Relaxed structures from a DFT study of these cases:
- an O vacancy with added 2 H near the interface of amorphous Al2O3 on amorphous InGaZn4O7
- an O vacancy near the interface of amorphous Al2O3 on amorphous InGaZn4O7

They can include metastable forms and reference structures, such as a clean host or a free molecule. Learned potentials proposed many of the starting structures, and made any amorphous part.

A periodic cell (Al52Ga11H2In11O154Zn44, charge +4), relaxed in r2SCAN:
274
Lattice="11 0 0 0 11 0 0 0 25.5228" pbc="T T T"
Zn 0.386 1.378 0.054
O 2.105 0.409 0.242
O 5.587 3.996 0.229
Zn 3.622 4.411 0.178
O 8.69 7.84 0.208
Zn 5.054 8.653 0.224
Al 3.5 1.464 0.267
Zn 2.223 6.92 0.257
O 6.995 9.712 0.361
Ga 6.609 0.481 0.467
Al 10.53 4.684 0.472
In 7.371 5.788 0.64
Zn 10.532 7.921 0.813
O 3.176 8.785 0.78
O 5.907 7.288 1.312
O 2.978 5.661 1.448
Zn 8.616 2.174 1.5
O 10.437 1.519 1.837
O 3.84 2.046 1.888
In 7.705 8.428 2.042
O 6.799 1.282 2.094
O 7.807 3.813 2.128
O 0.9 7.592 2.239
In 5.756 3.175 2.326
O 10.78 4.532 2.255
Zn 4.478 6.539 2.374
O 8.319 6.461 2.489
Zn 1.369 5.69 2.603
Zn 2.467 8.841 2.653
Zn 10.767 10.805 2.654
O 9.59 9.259 2.877
O 1.709 10.603 3.064
Ga 3.029 0.938 3.159
Zn 0.284 2.739 3.171
O 4.906 4.886 3.3
In 8.937 4.796 3.615
O 6.995 9.582 3.575
Zn 10.599 7.752 3.72
O 3.853 7.883 3.667
Zn 6.304 0.585 3.844
O 4.409 10.953 3.84
O 2.072 2.311 4.084
O 5.475 2.495 4.405
O 2.012 5.431 4.444
Zn 5.35 8.918 4.424
Ga 8.703 9.994 4.509
O 10.347 0.119 4.692
In 3.494 3.832 4.651
O 10.24 3.319 4.771
Zn 5.818 5.738 4.795
O 9.968 6.274 4.934
O 1.009 8.336 5.009
Zn 1.113 10.276 5.045
Zn 2.689 7.239 5.115
O 7.727 0.413 5.269
O 7.619 4.979 5.313
O 6.44 7.378 5.512
Zn 4.338 0.448 5.739
In 0.414 4.846 5.72
O 9.029 8.628 5.707
Zn 9.448 1.552 5.772
Ga 8.213 6.864 5.842
O 4.722 4.663 6.076
O 2.454 0.151 6.172
Zn 1.444 1.762 6.249
In 6.496 3.228 6.155
O 5.176 9.722 6.193
O 1.919 3.597 6.622
In 10.783 7.995 6.725
O 3.366 7.675 6.859
Zn 6.767 10.751 6.853
O 5.487 1.405 7.04
O 8.232 2.351 7.098
Zn 5.402 8.081 7.174
O 10.882 1.493 7.392
O 0.638 6.15 7.408
Zn 2.866 9.542 7.391
O 8.855 6.916 7.669
O 0.915 9.325 7.749
Zn 4.744 5.061 7.955
O 6.306 3.961 8.224
Zn 2.406 6.752 8.219
Zn 9.797 2.796 8.326
O 6.927 9.633 8.415
Zn 4.29 1.106 8.521
Ga 2.051 3.68 8.47
O 5.701 6.708 8.473
Zn 0.283 10.955 8.493
Zn 7 2.187 8.659
Zn 7.389 5.598 8.657
Zn 10.4 5.658 8.907
O 3.959 10.22 8.892
O 2.82 2.157 9.082
O 8.905 4.432 9.065
O 3.157 5.051 9.069
In 8.442 8.444 9.146
O 0.504 3.934 9.407
O 9.7 10.087 9.592
O 5.801 1.268 9.921
O 2.468 7.622 9.908
O 8.745 1.954 9.975
Zn 5.786 10.145 9.99
O 1.32 10.976 10.207
O 10.451 7.052 10.287
Zn 5.645 7.23 10.323
O 7.628 6.959 10.369
Ga 8.647 0.262 10.616
In 2.948 9.543 10.623
Ga 8.545 3.666 10.736
In 2.322 1.646 11.025
Zn 3.563 5.038 11.008
Ga 1.113 7.19 11.02
O 4.855 8.771 11.199
Zn 10.977 9.967 11.169
O 7.324 10.22 11.24
O 6.812 3.713 11.315
Ga 5.589 2.332 11.373
Zn 0.573 4.252 11.357
O 3.927 3.163 11.689
O 9.735 4.682 11.671
Zn 9.038 6.722 11.712
O 4.98 6.037 11.842
O 3.547 0.19 11.888
O 1.821 5.726 12.032
O 1.119 8.722 12.039
O 9.72 0.099 12.199
O 0.786 2.481 12.178
Zn 6.504 5.175 12.592
Zn 4.762 7.724 12.849
Zn 8.04 9.737 12.928
Ga 10.27 1.651 13.014
O 5.806 1.438 13.111
O 9.161 8.188 13.14
O 8.675 2.578 13.202
Al 4.226 0.546 13.433
O 8.125 5.845 13.385
Zn 9.417 4.484 13.601
Zn 4.257 3.388 13.74
Zn 10.995 8.494 13.696
Al 2.175 6.185 13.82
O 6.46 8.024 13.879
O 3.209 7.65 14.041
O 3.28 1.749 14.246
Ga 7.141 2.308 14.173
Zn 1.579 2.696 14.183
O 6.17 3.958 14.196
O -0.001 3.995 14.41
O 2.979 4.706 14.372
O 0.61 6.779 14.409
O 0.152 1.313 14.537
Al 8.038 7.247 14.491
O 4.379 10.072 14.53
O 1.22 9.67 14.735
O 7.326 10.406 14.702
Al 5.991 9.292 14.939
Al 2.841 9.06 15.072
Al 0.446 0 15.577
H 4.685 0.117 15.831
Al 6.068 4.74 15.845
O 9.046 7.952 15.759
O 7.687 1.771 15.9
O 7.239 6.264 15.868
Al 8.159 0.108 16.071
Al 10.9 3.866 16.121
O 4.653 3.457 16.165
Al 3.089 4.522 16.199
Al 0.513 6.672 16.156
O 9.829 10.543 16.197
O 1.659 3.356 16.293
O 2.214 6.182 16.39
O 4.879 5.995 16.463
O 5.204 0.416 16.612
O 5.99 8.732 16.634
O 10.273 5.485 16.661
O 7.466 4.111 16.773
O 1.467 0.504 16.882
Al 9.744 8.923 16.941
O 2.918 9.227 16.863
O 9.978 2.851 17.144
O 0.317 8.142 17.145
Al 4.89 2.117 17.247
Al 8.529 5.46 17.26
Al 6.246 7.025 17.274
Al 1.762 2.086 17.519
Al 8.065 2.651 17.557
Al 3.564 6.442 17.706
Al 5.901 10.122 17.715
O 7.532 10.737 17.731
Al 3.005 10.751 17.883
O 3.4 1.534 17.975
O 3.29 4.69 18.058
Al 1.569 8.625 18.289
O 6.184 2.469 18.379
O 7.633 6.531 18.371
O 9.387 9.313 18.62
O 5.011 7.111 18.669
O 2.473 7.26 18.792
O 8.897 1.677 18.88
O 1.091 2.953 18.861
O 8.908 4.314 18.912
O 4.649 10.002 18.91
Al 10.203 2.994 19.039
O 1.851 10.189 19.059
Al 8.751 10.96 19.219
Al 2.423 4.123 19.467
Al 5.588 3.291 19.841
Al 9.871 8.207 19.896
Al 8.104 5.486 20.017
O 0.613 8.35 20.015
O 6.298 4.913 20.095
O 1.175 5.244 20.123
O 3.806 3.243 20.19
Al 5.174 6.281 20.234
O 9.425 6.625 20.326
Al 4.578 8.97 20.416
Al 1.994 6.917 20.476
O 10.229 10.998 20.543
Al 0.933 10.155 20.624
O 7.63 10.839 20.628
O 3.581 5.826 20.81
O 10.544 3.003 20.869
O 1.522 0.791 21.148
O 2.993 8.605 21.112
O 5.752 2.233 21.21
O 5.65 7.713 21.18
H 4.157 0.077 21.341
O 9.114 8.834 21.313
Al 6.341 0.648 21.409
Al 0.526 4.337 21.48
O 4.927 10.474 21.454
Al 10.844 1.457 21.712
Al 3.917 2.788 21.934
Al 8.968 10.479 21.908
O 8.197 5.544 22.002
Al 8.855 7.26 22.134
O 2.112 3.696 22.192
O 1.686 6.665 22.226
O 9.188 1.233 22.493
O 0.761 9.892 22.488
Al 3.227 5.479 22.646
O 3.699 1.207 22.733
Al 2.038 0.411 22.808
O 4.581 4.174 22.887
Al 2.751 8.232 22.863
O 10.684 4.78 22.982
O 6.57 0.551 23.148
Al 5.802 7.471 23.128
O 7.533 7.934 23.15
O 4.034 7.011 23.241
O 10.265 7.436 23.26
O 0.822 1.634 23.417
Al 8.841 4.631 23.36
O 7.485 3.396 23.456
Al 7.906 1.675 23.617
O 3.014 10.024 23.638
Al 4.816 10.773 23.57
Al 0.627 6.331 23.708
Al 10.763 9.104 23.734
O 9.15 9.934 23.661
O 5.414 9.095 23.893
Al 1.565 3.377 23.988
Al 5.971 4.284 23.991
O 2.188 5.192 24.174
O 6.328 5.982 24.176
O 1.637 8.026 24.261
Al 7.961 8.938 24.528
O 3.015 2.817 24.851
O 8.967 4.83 25.137
O 4.901 0.531 25.235
O 8.079 1.385 25.31
O 0.363 3.325 25.312
Al 2.04 9.687 25.252
O 0.219 9.637 25.412
O 0.252 6.21 25.509

A periodic cell (Al52Ga11H2In11O154Zn44, charge +4), relaxed in r2SCAN:
274
Lattice="11 0 0 0 11 0 0 0 25.5228" pbc="T T T"
O 2.138 0.391 0.022
O 0.259 6.16 0.048
Al 3.594 1.391 0.086
Zn 0.514 1.488 0.133
Zn 3.673 4.413 0.129
O 5.655 4.038 0.187
O 8.465 7.724 0.159
O 0.13 9.31 0.393
Ga 6.618 0.491 0.51
Al 10.585 4.622 0.535
Zn 2.141 6.981 0.539
Zn 5.022 8.567 0.49
O 6.896 9.711 0.617
In 7.445 5.711 0.659
O 3.159 8.867 0.819
Zn 10.29 7.538 1.066
O 5.971 7.131 1.444
Zn 8.63 2.198 1.507
O 2.991 5.555 1.482
O 3.976 1.892 1.714
O 10.414 1.4 1.781
O 6.85 1.305 2.126
O 7.79 3.879 2.12
In 7.714 8.366 2.134
Zn 10.828 10.472 2.086
In 5.752 3.15 2.337
O 10.788 4.396 2.305
O 0.989 7.408 2.344
Zn 4.449 6.435 2.442
O 8.757 6.495 2.376
Zn 1.408 5.485 2.685
Zn 2.466 8.817 2.701
O 9.6 9.208 2.933
O 1.679 10.601 2.928
Ga 3.062 0.895 3.021
Zn 0.248 2.505 3.257
O 4.902 4.805 3.349
In 9.004 4.768 3.633
O 3.864 7.835 3.675
O 7.017 9.525 3.654
Zn 6.322 0.517 3.837
Zn 10.642 7.702 3.764
O 4.403 10.894 3.764
O 2.148 2.31 3.851
O 5.453 2.416 4.4
Zn 5.345 8.874 4.446
O 2.029 5.375 4.529
Ga 8.775 10.012 4.545
O 10.315 0.167 4.738
In 3.467 3.732 4.689
O 10.228 3.27 4.791
Zn 5.791 5.697 4.848
Zn 1.061 10.376 4.883
O 9.992 6.245 5
O 1.046 8.397 5.004
Zn 2.675 7.206 5.122
O 7.7 0.384 5.297
O 7.617 4.954 5.263
O 6.446 7.341 5.534
Zn 4.319 0.457 5.647
Zn 9.451 1.529 5.84
In 0.408 4.766 5.758
O 9.048 8.609 5.754
Ga 8.225 6.832 5.872
O 2.44 0.104 6.105
In 6.49 3.175 6.144
O 4.708 4.59 6.084
O 5.076 9.697 6.188
O 1.896 3.481 6.623
Zn 1.508 1.591 6.734
In 10.83 7.983 6.708
Zn 6.704 10.707 6.83
O 3.377 7.611 6.861
O 5.452 1.371 6.997
O 8.233 2.364 7.112
Zn 5.42 8.069 7.199
Zn 2.901 9.509 7.31
O 0.628 6.111 7.418
O 10.799 1.395 7.545
O 8.814 6.832 7.697
O 0.974 9.214 7.842
Zn 4.725 5.042 7.945
O 6.274 3.923 8.21
Zn 2.373 6.77 8.234
Zn 9.772 2.776 8.418
O 6.837 9.523 8.352
Zn 4.268 1.088 8.479
Ga 2.032 3.707 8.469
O 5.68 6.666 8.484
Zn 0.206 10.8 8.545
Zn 7.014 2.19 8.675
Zn 7.348 5.533 8.716
Zn 10.311 5.645 8.884
O 3.907 10.209 8.883
O 2.697 2.071 8.956
O 3.144 5.035 9.065
In 8.382 8.387 9.124
O 8.852 4.379 9.168
O 0.464 3.926 9.372
O 9.626 10.02 9.595
O 5.751 1.26 9.867
Zn 5.711 10.115 9.93
O 8.677 1.914 10.011
O 2.485 7.555 9.959
O 10.407 7.061 10.245
O 1.26 10.921 10.241
Zn 5.584 7.214 10.317
O 7.57 6.947 10.398
Ga 8.589 0.21 10.62
In 2.901 9.519 10.618
Ga 8.507 3.605 10.869
In 2.281 1.616 10.962
Zn 3.499 5.068 11.012
Ga 1.061 7.161 10.998
O 4.815 8.762 11.19
Zn 10.907 9.914 11.198
O 7.243 10.162 11.168
Ga 5.487 2.344 11.29
O 6.723 3.72 11.303
Zn 0.528 4.258 11.313
O 3.835 3.163 11.617
O 9.717 4.756 11.664
Zn 9.002 6.719 11.702
O 4.929 6.034 11.841
O 3.513 0.197 11.855
O 1.755 5.697 12.029
O 1.055 8.669 12.035
O 0.757 2.485 12.098
O 9.66 0.065 12.174
Zn 6.457 5.201 12.583
Zn 4.704 7.724 12.84
Ga 10.243 1.645 12.872
O 8.667 2.646 12.913
Zn 7.764 9.537 12.857
O 5.747 1.446 13.012
O 9.075 8.155 13.143
Al 4.184 0.523 13.426
O 8.068 5.826 13.425
Zn 9.439 4.559 13.587
Zn 4.232 3.386 13.708
Zn 10.908 8.448 13.677
Al 2.119 6.156 13.807
Ga 7.136 2.335 13.903
O 6.39 7.996 13.923
O 3.134 7.614 13.973
Zn 1.54 2.674 14.147
O 3.242 1.766 14.197
O 6.172 3.94 14.175
O 0.061 1.336 14.427
O 10.994 4.004 14.366
O 3.011 4.732 14.365
O 0.57 6.769 14.441
O 4.281 9.992 14.393
Al 7.973 7.223 14.544
O 1.153 9.67 14.622
O 7.136 10.389 14.582
Al 2.775 9.048 14.947
Al 5.83 9.28 14.975
Al 0.361 10.995 15.423
O 7.931 1.746 15.513
Al 8.105 0.027 15.844
O 8.956 8.003 15.786
Al 6.109 4.688 15.859
O 7.229 6.207 15.923
Al 0.001 4.013 16.076
O 9.78 10.543 16.107
O 4.735 3.428 16.186
Al 3.196 4.585 16.195
Al 0.536 6.77 16.201
O 1.69 3.483 16.258
O 4.844 5.938 16.426
O 2.221 6.249 16.402
O 1.415 0.599 16.656
O 10.292 5.538 16.659
O 5.957 8.716 16.663
O 2.867 9.249 16.73
O 7.587 4.031 16.78
O 4.82 0.29 16.884
Al 8.491 2.583 16.972
Al 9.692 8.96 16.965
O 10.239 2.776 17.062
O 0.314 8.262 17.137
Al 4.754 2.059 17.264
Al 6.242 7.003 17.286
Al 1.527 2.176 17.43
Al 8.602 5.415 17.4
Al 3.029 10.997 17.36
O 7.464 10.911 17.493
Al 3.529 6.483 17.724
Al 5.888 10.145 17.744
O 3.174 1.787 17.882
O 3.28 4.739 18.062
Al 1.687 8.814 18.223
O 7.626 6.484 18.421
O 8.404 1.987 18.633
H 6.941 2.205 18.6
O 5.93 2.416 18.558
O 5.014 7.02 18.646
O 9.131 9.421 18.576
O 2.437 7.364 18.816
O 2.244 10.451 18.847
O 1.027 2.974 18.903
Al 8.66 0.19 18.983
O 9.203 4.494 18.996
Al 10.16 2.845 19.162
O 10.398 0.759 19.33
O 5.322 9.932 19.322
Al 2.39 4.072 19.388
O 0.536 9.012 19.699
Al 0.816 10.779 19.83
Al 9.87 8.625 19.938
Al 5.537 3.33 20.026
O 1.292 5.291 20.145
Al 8.267 5.615 20.064
O 3.764 3.281 20.216
O 6.404 4.874 20.186
Al 5.293 6.264 20.209
O 9.383 7.04 20.344
Al 2.287 6.867 20.517
O 7.778 0.03 20.557
Al 4.733 9.008 20.652
O 3.734 5.817 20.869
O 10.551 3.082 20.999
O 5.773 7.621 21.221
O 3.109 8.478 21.153
Al 6.261 0.513 21.267
O 5.637 2.135 21.314
O 1.032 0.465 21.392
Al 0.591 4.446 21.511
O 9.486 9.245 21.522
O 5.023 10.357 21.799
H 3.842 0.556 21.871
Al 3.823 2.863 21.948
Al 10.848 1.654 21.99
O 8.466 5.629 21.956
Al 9.057 7.431 22.131
O 2.17 3.774 22.208
O 1.762 6.673 22.249
Al 8.554 10.509 22.276
O 3.367 1.207 22.438
O 9.295 1.159 22.573
Al 3.324 5.483 22.691
O 4.656 4.168 22.876
Al 2.859 8.148 22.927
Al 1.863 0.313 23
O 6.939 0.345 22.972
O 7.632 8.044 22.971
O 10.798 4.845 23.06
Al 5.97 7.319 23.065
O 7.574 3.416 23.346
O 4.185 6.975 23.287
O 0.879 1.847 23.449
Al 8.918 4.709 23.372
O 10.336 7.539 23.401
Al 7.953 1.712 23.596
O 3.212 9.878 23.601
Al 4.983 10.362 23.597
O 0.773 10.146 23.666
Al 0.729 6.412 23.803
Al 1.65 3.465 24.01
Al 6.061 4.254 23.955
O 8.914 9.97 24.028
O 6.59 5.913 24.058
O 2.296 5.204 24.215
O 5.741 8.851 24.156
Al 10.466 9.163 24.198
O 1.787 7.9 24.375
Al 7.632 8.869 24.601
O 3.165 2.785 24.695
O 5.027 0.516 24.985
Al 1.915 9.609 25.143
O 9.04 4.709 25.163
O 7.987 1.488 25.301
O 0.59 3.377 25.437

A periodic cell (Al52Ga11H2In11O154Zn44, charge +4), relaxed in r2SCAN:
274
Lattice="11 0 0 0 11 0 0 0 25.5228" pbc="T T T"
O 2.107 0.363 0.036
Zn 0.403 1.369 0.044
Al 3.531 1.412 0.09
O 5.546 3.984 0.193
Zn 3.576 4.421 0.165
O 8.504 7.773 0.171
Zn 2.13 6.932 0.412
Zn 5.028 8.652 0.391
Ga 6.617 0.511 0.464
Al 10.505 4.67 0.477
O 6.938 9.736 0.542
In 7.405 5.789 0.669
Zn 10.408 7.909 0.688
O 3.154 8.817 0.833
O 5.915 7.211 1.389
Zn 8.608 2.236 1.485
O 2.937 5.613 1.492
O 3.894 1.93 1.743
O 10.414 1.522 1.818
O 6.827 1.318 2.095
O 7.755 3.886 2.103
In 7.689 8.418 2.098
O 0.864 7.573 2.171
In 5.712 3.159 2.295
O 10.75 4.514 2.261
Zn 4.435 6.499 2.405
O 8.496 6.513 2.512
Zn 1.32 5.666 2.643
Zn 2.399 8.84 2.684
Zn 10.714 10.824 2.67
O 9.556 9.276 2.902
O 1.675 10.63 3.014
Ga 3.039 0.929 3.059
Zn 0.302 2.728 3.157
O 4.888 4.852 3.314
In 8.929 4.786 3.628
Zn 10.535 7.696 3.636
O 6.97 9.551 3.646
O 3.813 7.868 3.666
Zn 6.313 0.553 3.808
O 4.398 10.928 3.783
O 2.113 2.341 3.931
O 5.441 2.453 4.393
Zn 5.286 8.918 4.434
O 1.979 5.419 4.469
In 3.463 3.807 4.646
Ga 8.691 9.979 4.557
O 10.329 0.112 4.715
O 10.222 3.305 4.755
Zn 5.787 5.726 4.811
O 0.991 8.341 4.916
O 9.963 6.28 4.982
Zn 1.111 10.292 5.011
Zn 2.66 7.221 5.12
O 7.706 0.409 5.288
O 7.594 4.965 5.299
O 6.421 7.362 5.532
Zn 4.345 0.508 5.652
In 0.386 4.811 5.736
Zn 9.443 1.549 5.786
O 8.996 8.625 5.78
Ga 8.194 6.841 5.869
O 2.47 0.156 6.125
In 6.477 3.204 6.142
O 4.698 4.629 6.073
O 5.066 9.719 6.204
Zn 1.466 1.691 6.482
O 1.892 3.554 6.618
In 10.808 7.971 6.653
Zn 6.707 10.722 6.832
O 3.37 7.627 6.853
O 5.478 1.393 7.013
O 8.241 2.382 7.093
Zn 5.422 8.072 7.191
Zn 2.945 9.536 7.324
O 0.622 6.135 7.414
O 10.832 1.438 7.455
O 8.816 6.839 7.694
O 0.964 9.292 7.68
Zn 4.734 5.067 7.94
O 6.281 3.94 8.218
Zn 2.377 6.769 8.225
Zn 9.791 2.786 8.374
O 6.868 9.549 8.36
Zn 4.291 1.095 8.492
Ga 2.05 3.698 8.467
O 5.699 6.685 8.495
Zn 0.261 10.859 8.489
Zn 7.031 2.197 8.657
Zn 7.375 5.546 8.693
Zn 10.348 5.656 8.906
O 3.95 10.215 8.898
O 2.778 2.12 9.012
O 8.882 4.391 9.149
O 3.152 5.051 9.068
In 8.41 8.403 9.116
O 0.491 3.927 9.386
O 9.676 10.037 9.565
O 5.805 1.251 9.876
O 2.477 7.593 9.933
O 8.731 1.919 10.002
Zn 5.762 10.116 9.952
O 1.31 10.929 10.196
O 10.453 7.055 10.286
Zn 5.643 7.208 10.339
O 7.624 6.956 10.404
Ga 8.647 0.216 10.616
In 2.949 9.522 10.63
Ga 8.561 3.612 10.839
In 2.326 1.612 10.976
Zn 3.561 5.053 11.003
Ga 1.112 7.16 11.032
Zn 10.961 9.906 11.138
O 4.855 8.751 11.208
O 7.312 10.158 11.184
Ga 5.56 2.321 11.311
O 6.797 3.694 11.343
Zn 0.584 4.241 11.329
O 3.911 3.156 11.633
O 9.765 4.725 11.674
Zn 9.043 6.713 11.725
O 3.548 0.189 11.877
O 4.988 6.013 11.861
O 1.815 5.697 12.048
O 1.11 8.697 12.042
O 0.807 2.463 12.13
O 9.726 0.047 12.175
Zn 6.514 5.172 12.622
Ga 10.308 1.606 12.924
Zn 4.741 7.705 12.86
Zn 7.875 9.575 12.882
O 5.817 1.407 13.029
O 8.741 2.616 13.01
O 9.135 8.152 13.189
Al 4.239 0.509 13.442
O 8.139 5.803 13.441
Zn 9.515 4.515 13.599
Zn 4.277 3.384 13.672
Zn 10.979 8.505 13.681
Al 2.164 6.143 13.843
O 6.439 7.971 13.93
Ga 7.195 2.284 13.96
O 3.18 7.607 14.019
O 3.315 1.763 14.209
Zn 1.615 2.662 14.166
O 6.21 3.887 14.213
O 0.126 4.052 14.373
O 3.069 4.71 14.381
O 0.609 6.807 14.431
O 4.337 9.978 14.41
O 0.128 1.347 14.497
Al 8.016 7.21 14.55
O 7.21 10.377 14.625
O 1.215 9.699 14.69
Al 2.833 9.054 14.991
Al 5.893 9.265 14.968
Al 0.455 0.032 15.529
O 7.97 1.714 15.602
O 8.918 8.009 15.845
Al 6.141 4.612 15.892
O 7.266 6.138 15.925
Al 8.142 10.998 15.936
Al 0.111 4.015 16.085
Al 3.253 4.537 16.209
Al 0.542 6.745 16.18
O 9.846 10.551 16.161
O 1.79 3.407 16.293
O 4.76 3.357 16.258
O 4.858 5.87 16.406
O 2.218 6.176 16.389
O 10.301 5.527 16.629
O 5.977 8.681 16.648
O 1.53 0.622 16.777
O 2.885 9.19 16.793
O 4.803 0.245 16.885
O 7.589 3.964 16.851
Al 9.723 8.959 16.981
Al 8.568 2.548 17.053
O 10.296 2.86 17.09
O 0.309 8.209 17.158
Al 4.782 1.967 17.281
Al 8.571 5.441 17.335
Al 6.223 6.971 17.266
Al 1.667 2.195 17.573
Al 3.059 10.865 17.599
O 7.478 10.865 17.583
Al 3.531 6.45 17.701
Al 5.891 10.096 17.748
O 3.313 4.708 18.103
O 3.278 1.684 18.166
Al 1.675 8.708 18.2
O 7.578 6.48 18.387
O 5.961 2.344 18.613
O 4.987 6.993 18.611
O 9.311 9.449 18.615
O 8.78 1.867 18.698
H 6.876 1.99 18.677
O 2.414 7.264 18.782
O 1.088 3.133 18.923
O 2.049 10.261 18.946
O 9.139 4.561 18.96
Al 10.227 3.141 19.115
Al 8.822 0.133 19.215
O 5.012 9.857 19.173
H 3.465 2.304 19.574
Al 2.409 4.388 19.563
Al 8.149 5.637 20.028
O 0.635 8.541 20.004
Al 9.88 8.554 19.995
Al 5.557 3.325 20.064
O 6.304 4.889 20.148
O 10.419 0.252 20.184
O 3.677 3.095 20.188
O 1.04 5.385 20.177
Al 5.125 6.24 20.191
O 9.252 7.01 20.32
O 7.633 0.027 20.544
Al 1.884 7.076 20.48
Al 1.032 10.355 20.456
Al 4.66 9.002 20.635
O 3.531 5.622 20.708
O 10.511 3.031 20.913
O 3.019 8.504 21.127
O 1.652 0.873 21.155
O 5.644 7.568 21.203
O 5.585 2.155 21.329
Al 6.177 0.528 21.359
Al 0.485 4.372 21.514
O 9.262 9.161 21.5
Al 10.883 1.425 21.67
O 5.045 10.277 21.763
O 8.332 5.593 21.931
Al 3.821 2.667 22.098
Al 8.899 7.382 22.105
O 2.11 3.722 22.163
O 1.709 6.666 22.227
Al 8.496 10.584 22.203
O 9.295 1.197 22.502
O 0.703 10.073 22.508
Al 3.194 5.415 22.634
Al 2.025 0.376 22.852
O 3.659 1.148 22.943
O 4.576 4.127 22.854
Al 2.789 8.125 22.889
O 6.914 0.435 22.99
O 10.693 4.816 23.028
O 7.534 7.961 23.038
Al 5.845 7.358 23.103
O 4.083 6.913 23.204
O 10.301 7.52 23.239
O 0.828 1.697 23.384
O 7.498 3.423 23.366
Al 8.832 4.698 23.352
Al 4.756 10.568 23.523
Al 8.001 1.741 23.584
Al 10.569 9.268 23.638
O 3.046 9.851 23.616
Al 0.65 6.39 23.741
O 8.938 9.971 23.875
Al 1.507 3.387 23.992
Al 5.97 4.253 23.98
O 6.433 5.926 24.119
O 5.598 8.963 24.073
O 2.162 5.172 24.17
O 1.73 7.908 24.32
Al 7.673 8.912 24.557
O 2.983 2.841 24.827
O 4.976 0.49 25.104
O 8.946 4.789 25.139
Al 2.007 9.59 25.197
O 8.033 1.484 25.291
O 0.346 3.312 25.343
O 0.185 9.567 25.328
O 0.186 6.205 25.505
